Relaxed structures: amorphous La47Ti20Nb17Ge16 oxide

A learned potential made each cell by melting and quenching, and DFT then relaxed it at 0 K.

A cell of the glass, with its volume free (Ge6La16Nb6O65Ti7), relaxed in r2SCAN+rVV10:
100
Lattice="11.4522 0 0 0 11.4522 0 0 0 11.4522" pbc="T T T"
O 7.08 1.26 0.17
O 10.828 5.299 0.199
O 4.482 8.493 0.154
Ge 6.544 11.084 0.183
Ge 7.861 6.079 0.347
O 2.181 4.484 0.444
O 6.938 4.622 0.4
O 10.353 8.408 0.388
Ge 3.409 3.227 0.548
O 6.739 7.497 0.53
O 2.488 1.765 0.847
O 1.3 7.115 0.978
La 3.1 10.971 1.281
O 9.129 2.69 1.484
La 0.052 3.242 1.513
Nb 10.975 6.869 1.467
O 0.917 10.131 1.549
O 8.861 6.492 1.715
O 5.999 10.325 1.693
O 9.369 11.299 1.733
La 6.347 2.918 1.914
La 8.507 9.024 1.911
Nb 5.128 8.025 1.956
O 4.028 3.587 2.228
O 4.712 6.322 2.417
Ge 9.127 1.345 2.597
O 4.698 1.143 2.769
La 2.444 5.506 2.786
O 11.388 5.475 2.771
O 3.631 8.956 2.807
O 10.589 8.087 2.992
O 1.672 3.304 3.186
O 6.413 8.222 3.272
O 2.076 0.471 3.359
O 7.648 1.527 3.531
Nb 3.074 2.04 3.474
O 10.601 1.605 3.562
O 6.807 4.093 3.848
La 11.397 10.489 3.785
O 8.455 9.966 4.086
La 6.226 11.164 4.157
Ge 3.305 9.094 4.586
La 5.933 6.071 4.7
O 1.587 6.641 4.753
La 10.72 6.557 4.802
O 3.652 4.943 4.906
O 1.672 9.499 4.942
O 4.211 10.492 5.113
O 3.287 2.184 5.291
Ti 7.311 2.991 5.286
O 11.404 4.046 5.298
O 3.975 7.644 5.287
O 8.01 7.15 5.366
Nb 10.831 2.259 5.581
O 0.235 0.594 5.728
O 6.133 1.752 5.815
O 9.002 2.37 5.788
Nb 8.349 8.967 5.79
Ti 2.855 6.138 5.942
O 10.242 9.139 5.865
O 6.92 10.146 6.238
O 6.856 4.386 6.392
La 2.526 0.123 6.477
O 10.025 5.625 6.816
O 4.6 5.97 7.056
La 4.603 3.28 7.185
O 1.66 5.368 7.245
Ti 0.007 4.532 7.258
O 11.286 2.706 7.423
O 8.497 8.389 7.707
O 4.021 1.263 7.776
La 8.021 6.132 7.913
O 1.207 10.129 7.879
La 6.033 0.052 8.046
O 3.867 10.045 8.111
La 10.294 9.77 8.372
O 8.7 11.411 8.674
O 6.278 2.323 8.795
Ti 4.552 6.241 8.816
O 3.123 7.503 9.013
Nb 2.445 9.344 9.032
O 6.125 5.018 9.114
O 11.045 4.999 9.056
O 5.991 7.653 9.196
O 3.518 4.938 9.394
O 8.471 3.493 9.807
O 0.668 8.342 9.787
Ti 6.516 3.54 10.047
La 1.513 6.018 10.112
Ge 9.954 4.388 10.317
O 8.758 6.044 10.274
O 5.415 10.629 10.337
La 9.311 1.104 10.51
O 10.913 10.799 10.488
Ti 6.015 8.708 10.585
O 10.859 2.876 10.73
O 2.252 10.197 10.696
O 4.919 3.054 11.139
O 7.664 9.785 11.094
Ti 0.368 9.533 11.333

A cell of the glass, with its volume free (Ge5La16Nb6O63Ti7), relaxed in r2SCAN+rVV10:
97
Lattice="11.1766 0 0 0 11.1766 0 0 0 11.1766" pbc="T T T"
O 10.832 1.48 0.088
O 6.278 6.298 0.156
La 6.205 9.274 0.257
Nb 4.975 4.848 0.466
Ti 3.787 0.405 0.629
O 1.744 3.454 0.556
La 1.415 5.751 0.843
O 9.372 3.587 0.899
O 3.816 9.779 0.896
O 10.766 9.855 1.047
La 6.896 1.846 1.083
O 2.064 0.912 1.281
O 8.085 8.195 1.365
La 8.34 5.692 1.543
Ge 10.147 2.188 1.591
Ge 9.82 8.503 1.607
O 6.473 4.176 1.662
O 10.567 6.892 1.815
O 3.871 4.71 1.941
O 2.298 7.523 1.923
O 4.585 1.453 1.96
O 5.294 7.964 2.101
O 8.992 1.093 2.281
O 6.51 10.748 2.292
Ti 3.668 8.617 2.419
La 2.611 2.709 2.803
O 0.12 2.387 2.939
O 1.061 4.827 3.242
O 9.677 8.944 3.343
O 1.914 9.705 3.398
La 10.934 10.939 3.418
O 9.26 4.401 3.534
Nb 5.531 0.409 3.72
O 6.494 2.099 3.747
La 7.085 8.653 3.733
O 7.276 6.313 3.841
O 4.435 9.87 3.778
La 5.834 4.458 3.951
La 0.869 7.391 3.979
O 3.559 7.416 4.182
Nb 10.837 4.035 4.309
O 3.813 1.018 4.433
O 3.648 3.908 4.691
Ti 2.795 10.599 4.69
O 1.403 0.562 5.059
O 6.593 10.895 5.111
O 10.696 5.757 5.37
O 10.186 2.666 5.503
O 0.163 8.955 5.532
O 9.671 11.126 5.504
La 8.005 1.755 5.598
O 7.163 3.977 5.806
O 8.4 8.454 5.761
La 8.386 5.89 5.976
O 1.962 6.448 5.972
Nb 3.83 7.482 5.959
O 5.617 7.993 6.018
O 1.177 3.818 6.104
O 3.013 9.381 6.19
Ge 9.827 9.47 6.171
Nb 3.027 4.191 6.4
O 4.291 5.715 6.731
La 0.518 1.507 6.996
Ti 0.562 5.737 7.077
O 3.534 2.699 7.297
La 6.913 9.359 7.533
O 7.006 0.702 7.711
O 10.146 4.939 7.806
O 9.453 9.659 7.88
O 0.068 7.246 7.956
Ge 3.016 9.674 8.005
O 8.138 6.922 8.143
O 2.204 5.173 8.202
O 3.356 7.868 8.195
O 4.525 10.487 8.238
O 9.704 1.299 8.399
O 1.506 10.379 8.465
Ti 3.667 6.106 8.818
La 4.981 1.659 8.914
O 5.423 5.369 8.96
Ge 8.125 0.868 9.064
O 0.88 2.445 9.15
Nb 9.882 6.69 9.24
O 6.196 8.114 9.387
Ti 6.814 6.393 9.503
La 9.891 3.457 9.705
O 7.616 2.313 9.924
La 10.626 10.27 9.896
O 8.166 10.65 10.117
O 3.096 1.139 10.184
O 8.436 5.518 10.156
O 11.021 5.583 10.265
O 9.843 8.108 10.4
O 3.484 5.944 10.616
Ti 1.526 1.964 10.811
O 4.994 3.25 10.784
O 5.513 0.388 10.886

A cell of the glass, with its volume free (Ge5La16Nb6O63Ti7), relaxed in r2SCAN+rVV10:
97
Lattice="11.1729 0 0 0 11.1729 0 0 0 11.1729" pbc="T T T"
O 0.004 6.727 0.036
O 7.846 10.75 0.019
La 6.506 7.213 0.079
O 9.113 8.137 0.415
O 9.394 2.148 0.535
Ge 4.915 4.142 0.516
O 8.761 5.486 0.496
La 0.771 1.53 0.608
Ti 2.602 9.389 0.628
O 4.318 9.472 0.828
La 5.578 0.248 1.182
Ge 8.493 9.556 1.207
O 3.256 4.424 1.522
O 5.649 5.49 1.51
O 5.059 2.663 1.605
Nb 10.169 6.177 1.594
O 2.005 7.661 1.616
O 6.966 8.906 1.804
O 0.172 4.872 2.04
La 7.399 3.804 2.24
O 1.629 10.152 2.216
O 9.568 10.457 2.173
O 7.391 1.237 2.466
O 2.475 1.476 2.483
O 11.094 1.294 2.788
Ti 3.558 2.836 2.918
O 10.455 7.658 2.876
Ti 0.953 8.587 2.923
Nb 9.156 1.02 3.134
O 8.76 5.774 3.076
O 9.211 2.908 3.332
La 3.253 6.129 3.263
O 5.53 10.499 3.315
Ti 6.201 8.863 3.741
O 4.865 7.692 3.783
Ti 1.48 0.362 3.861
O 2.538 3.911 4.047
La 0.041 3.629 4.234
O 1.888 7.871 4.208
O 4.516 2.125 4.273
O 7.92 8.284 4.302
O 0.255 10.02 4.328
O 6.747 4.113 4.527
Nb 9.183 6.871 4.575
O 8.681 0.5 4.845
O 2.855 11.015 4.909
O 10.798 5.849 5.012
La 6.144 0.679 5.131
O 0.986 1.646 5.099
O 5.879 9.377 5.595
La 3.532 8.852 5.684
O 2.968 6.209 5.777
O 8.115 6.117 5.943
O 9.38 3.46 5.991
O 9.953 8.177 6.017
Ge 11.114 9.498 5.976
Nb 7.648 4.057 6.142
La 2.98 2.243 6.197
O 7.045 2.287 6.648
O 1.373 8.797 6.762
La 0.612 6.454 7.018
O 4.455 3.981 7.104
O 10.762 10.79 7.056
O 4.788 0.822 7.228
La 9.16 1.223 7.185
Ti 3.8 5.659 7.23
La 7.198 8.088 7.185
O 1.482 4.12 7.288
O 4.943 7.108 7.466
O 7.106 10.509 7.703
O 7.325 4.476 8.04
O 3.692 9.656 8.064
O 1.87 1.553 8.314
O 10.408 2.711 8.492
O 2.658 6.419 8.515
Nb 5.387 10.65 8.482
Ge 0.946 3.034 8.595
La 5.692 2.844 8.802
O 10.715 8.535 8.821
La 1.287 10.383 8.824
O 10.381 5.779 8.864
Ti 3.95 7.913 9.151
O 8.04 1.67 9.313
O 8.035 7.242 9.286
O 5.686 8.813 9.341
La 8.875 4.003 9.793
Nb 9.861 7.333 9.811
O 5.332 0.603 9.934
O 2.394 8.488 10.117
O 10.523 0.166 10.175
O 4.04 4.042 10.158
O 1.065 3.559 10.291
O 4.394 6.799 10.501
Ge 8.963 0.861 10.576
La 2.175 5.626 10.832
O 6.597 3.761 10.903
O 2.122 10.99 10.963

A cell of the glass, with its volume free (Ge6La17Nb5O64Ti7), relaxed in r2SCAN+rVV10:
99
Lattice="11.4457 0 0 0 11.4457 0 0 0 11.4457" pbc="T T T"
Nb 3.404 1.815 0.135
O 9.484 6.588 0.215
La 2.967 5.394 0.325
La 7.187 7.514 0.287
O 5.426 5.685 0.377
La 9.917 9.91 0.499
Nb 0.189 3.19 0.578
O 6.464 9.946 0.625
O 4.382 3.29 0.718
O 9.953 4.043 0.722
La 2.05 9.451 0.728
O 6.993 3.669 1.318
O 2.626 7.361 1.643
O 2.934 0.924 1.721
O 1.265 4.529 1.669
O 0.386 10.511 1.699
O 9.046 0.146 2.041
O 8.442 8.658 1.984
Nb 5.773 4.916 2.089
La 8.761 2.467 2.231
O 11.352 2.499 2.367
O 3.999 5.335 2.706
O 6.86 6.284 2.692
La 7.073 10.442 2.857
O 6.554 1.382 3.013
O 4.291 10.413 3.257
Ge 3.337 0.4 3.383
Ti 0.426 4.303 3.418
Ti 2.79 6.771 3.392
La 10.966 0.137 3.553
O 10.255 5.005 3.72
La 9.026 7.209 3.801
O 6.053 4.005 3.94
O 1.531 5.679 4.057
O 1.784 8.369 4.08
O 10.487 9.213 4.064
O 4.037 1.713 4.342
O 9.324 1.917 4.344
Ti 5.832 2.251 4.341
O 1.922 0.161 4.403
O 4.12 7.406 4.521
O 7.023 8.476 4.605
O 0.599 3.342 4.977
Ge 0.288 8.411 4.976
O 8.198 10.963 5.022
La 5.877 6.073 5.195
La 3.516 9.431 5.523
O 10.874 7.103 5.701
O 6.827 1.897 5.832
Ge 7.213 9.747 5.82
O 8.116 6.082 5.874
O 10.666 0.423 6.042
Ti 8.742 1.39 5.964
O 5.618 10.503 6.001
La 2.012 2.019 6.137
La 10.478 4.812 6.325
O 0.921 9.482 6.322
O 3.773 3.518 6.379
O 9.334 2.81 6.952
Ge 11.227 10.617 7.088
O 7.705 9.051 7.326
O 4.161 8.14 7.377
O 5.604 5.478 7.499
O 3.389 0.271 7.553
La 5.8 0.775 7.642
O 8.312 0.384 7.665
Ge 4.486 4.166 7.811
O 0.953 5.689 7.817
O 0.697 3.015 7.976
La 7.601 6.856 8.15
O 10.252 9.61 8.097
O 0.724 0.239 8.184
O 5.455 2.885 8.556
O 9.814 5.994 8.739
O 2.209 9.417 8.837
Ge 2.308 11.153 8.823
Ti 1.375 4.376 8.898
Ti 8.43 10.165 8.894
La 10.047 1.741 9.015
La 0.286 7.745 8.965
O 3.286 4.452 9.094
Nb 3.967 8.153 9.204
O 6.497 10.623 9.254
O 5.65 7.606 9.702
O 8.424 8.647 9.919
O 8.706 3.343 10.041
O 2.665 7.037 9.952
O 9.177 11.253 10.123
O 7.602 5.648 10.192
O 0.18 4.697 10.347
O 2.524 0.432 10.393
La 6.419 3.66 10.52
Nb 9.503 5.185 10.499
O 4.102 9.649 10.57
Ti 5.562 10.707 10.773
O 5.116 1.083 10.888
O 2.05 3.033 11.041
O 0.297 8.731 10.955
O 11.141 1.675 11.127

A cell of the glass, with its volume free (Ge6La16Nb6O65Ti7), relaxed in r2SCAN+rVV10:
100
Lattice="11.3568 0 0 0 11.3568 0 0 0 11.3568" pbc="T T T"
La 9.45 2.523 0.093
O 10.162 7.363 0.182
O 2.744 2.796 0.698
O 10.396 0.268 0.901
O 4.366 7.93 0.933
O 1.657 9.072 0.899
O 6.132 10.787 1.115
La 3.56 0.437 1.211
La 5.766 3.566 1.202
O 7.45 1.666 1.291
O 7.507 6.178 1.352
Nb 2.269 4.405 1.454
O 3.956 5.216 1.574
O 0.347 4.96 1.854
Ge 2.993 8.448 1.889
La 6.465 8.565 1.946
O 8.79 4.017 2.112
O 8.898 8.794 2.095
La 11.242 7.423 2.191
O 1.586 0.769 2.345
O 10.746 2.421 2.348
O 5.162 1.703 2.495
Nb 11.199 0.563 2.604
O 3.704 9.85 2.673
O 2.24 7.191 2.828
Ti 6.687 0.786 2.923
Ti 10.525 4.17 2.987
O 11.165 9.889 2.99
Nb 7.906 5.462 3.105
O 2.373 4.01 3.347
O 8.762 0.019 3.351
O 6.191 4.631 3.387
O 9.85 5.98 3.38
Ge 9.453 9.759 3.432
O 6.133 10.499 3.726
O 7.426 7.177 3.949
La 3.908 5.774 4.083
O 5.013 8.125 4.411
O 6.958 1.532 4.542
O 3.5 0.669 4.585
Nb 4.122 10.302 4.62
O 0.112 0.79 4.662
O 11.175 3.909 4.705
O 8.396 4.362 4.842
La 2.154 2.525 5.149
O 9.32 9.25 5.079
O 2.712 9.399 5.223
Ge 6.352 7.44 5.352
La 7.555 10.81 5.629
La 6.41 3.432 5.772
O 3.989 3.913 5.787
O 5.749 5.885 5.877
Nb 9.907 4.536 6.106
O 2.957 6.35 6.144
Ge 11.252 0.17 6.287
O 5.127 10.497 6.353
O 9.595 6.232 6.576
O 7.124 8.427 6.558
O 9.547 0.362 6.79
O 0.478 9.995 6.801
O 0.726 1.533 7.162
O 9.197 3.249 7.295
O 0.133 4.263 7.34
Ti 4.034 5.381 7.253
La 2.434 8.347 7.28
La 10.027 8.449 7.308
O 6.92 0.959 7.595
Ti 5.19 0.175 7.901
O 3.861 1.349 7.902
O 5.748 4.133 7.933
O 0.559 7.294 7.918
Ti 10.961 2.643 8.17
O 4.569 6.952 8.226
Ti 8.521 0.487 8.473
O 2.87 4.837 8.546
O 8.521 10.034 8.563
La 6.549 8.321 8.873
O 9.859 1.501 9.235
O 8.925 7.297 9.183
O 5.374 10.348 9.187
La 0.306 5.625 9.389
La 2.974 2.578 9.604
Ge 6.273 4.316 9.568
O 0.486 3.138 9.671
O 2.671 8.527 9.668
O 11.341 9.652 9.836
O 6.691 5.998 10
O 7.947 0.404 10.367
O 2.386 0.07 10.549
O 7.293 3.267 10.507
O 4.732 4.204 10.474
La 3.856 6.469 10.469
Ti 1.642 9.768 10.474
O 9.52 4.904 10.572
Nb 8.579 6.5 10.847
O 5.086 1.514 10.915
O 7.464 8.367 11.1
La 9.425 9.778 11.058
O 1.878 5.516 11.219
Ge 6.561 0.708 11.349

A cell of the glass, with its volume free (Ge5La16Nb6O63Ti7), relaxed in r2SCAN+rVV10:
97
Lattice="11.2145 0 0 0 11.2145 0 0 0 11.2145" pbc="T T T"
O 9.777 2.493 0.188
O 1.496 1.245 0.447
O 3.928 2.725 0.445
O 4.366 5.984 0.515
La 11.084 8.457 0.542
O 6.094 9.284 0.514
Ge 6.181 11.055 0.686
O 1.273 4.157 0.879
O 2.601 8.517 1.312
Nb 7.423 8.074 1.426
Nb 2.23 2.653 1.453
La 9.938 4.794 1.526
O 7.176 6.294 1.518
La 5.75 4.13 1.554
La 2.482 6.251 1.941
La 10.742 0.637 1.974
O 7.81 3.453 2.095
O 0.163 6.658 2.148
O 6.314 0.308 2.345
O 0.148 9.633 2.43
O 3.62 0.22 2.58
O 3.321 4.07 2.705
O 8.606 8.689 2.728
O 1.536 1.982 3.015
O 10.309 2.981 2.991
O 5.971 8.563 3.101
O 8.694 0.829 3.196
Ge 8.652 2.561 3.344
La 2.334 9.712 3.281
O 5.237 2.723 3.494
Ti 4.956 0.89 3.55
O 9.01 5.686 3.75
O 3.492 7.059 3.917
La 10.381 7.595 4.111
Ge 3.653 3.334 4.335
O 0.242 0.336 4.375
O 6.251 6.065 4.447
Nb 5.275 7.703 4.548
La 7.68 10.332 4.494
O 3.374 1.6 4.922
O 7.994 3.215 4.869
Ti 7.827 5.143 4.94
O 1.979 3.65 4.997
O 5.646 0.138 5.05
Ti 1.289 1.731 5.065
O 0.842 9.044 5.238
O 3.853 9.156 5.289
O 4.424 4.336 5.533
O 0.461 6.029 5.487
O 9.483 9.212 5.537
O 6.451 8.545 5.846
O 11.189 2.775 5.925
O 9.302 0.494 6.019
Nb 10.818 10.513 6.003
La 2.348 7.423 6.081
Ti 0.852 4.503 6.314
O 1.482 0.565 6.524
O 8.617 5.367 6.499
La 3.846 11.019 6.732
O 4.708 6.828 6.778
La 9.155 2.703 6.922
Ti 4.426 5.068 7.138
O 2.404 5.149 7.26
O 6.205 4.433 7.412
Ti 5.97 8.272 7.703
O 10.981 4.459 7.885
O 2.359 8.868 7.867
O 10.853 10.343 7.892
O 5.508 9.914 8.103
O 7.608 8.013 8.364
O 5.1 2.247 8.631
La 9.012 6.053 8.825
O 9.166 1.159 8.912
O 10.634 7.932 8.926
O 8.152 3.519 9.001
Ge 1.115 8.387 8.995
O 3.103 0.201 9.136
Ti 6.263 3.804 9.092
O 4.328 4.787 9.166
La 8.838 9.879 9.321
O 2.244 2.644 9.428
O 4.944 7.658 9.375
La 0.644 0.623 9.454
La 1.262 4.853 9.649
Nb 3.839 1.765 9.904
O 1.867 7.09 9.992
O 6.661 5.439 10.069
Ge 5.022 6.121 10.14
O 1.331 9.672 10.2
Nb 8.359 2.03 10.391
O 10.369 5.493 10.568
La 3.667 9.319 10.557
O 6.586 2.785 10.811
O 4.748 0.266 11.021
O 7.618 0.275 10.969
O 10.299 10.685 10.974
O 8.643 8.192 11.195
